Relaxed crystal structures

AgPd3S4 (P42/m), relaxed in r2SCAN:
{"group": "P4_2/m", "cell": {"a": 6.666, "c": 6.598}, "sites": [["Ag", "2e", 0, 0, 0.25], ["Pd", "2c", 0, 0.5, 0], ["Pd", "4j", 0.4575, 0.2728, 0], ["S", "8k", 0.1957, 0.3246, 0.2326]]}

AgPd3S4 (Pm-3n), relaxed in r2SCAN:
{"group": "Pm-3n", "cell": {"a": 6.6}, "sites": [["Ag", "2a", 0, 0, 0], ["Pd", "6c", 0.25, 0, 0.5], ["S", "8e", 0.25, 0.25, 0.25]]}

CuPdS2 (P42/mmc), relaxed in r2SCAN:
{"group": "P4_2/mmc", "cell": {"a": 3.515, "c": 11.71}, "sites": [["Cu", "2e", 0, 0, 0.25], ["Pd", "2b", 0.5, 0.5, 0], ["S", "4i", 0, 0.5, 0.131]]}

AgPd2PtS4 (P42/m), relaxed in r2SCAN:
{"group": "P4_2/m", "cell": {"a": 6.686, "c": 6.592}, "sites": [["Ag", "2e", 0, 0, 0.25], ["Pt", "2c", 0, 0.5, 0], ["Pd", "4j", 0.4561, 0.2717, 0], ["S", "8k", 0.1939, 0.3268, 0.2315]]}
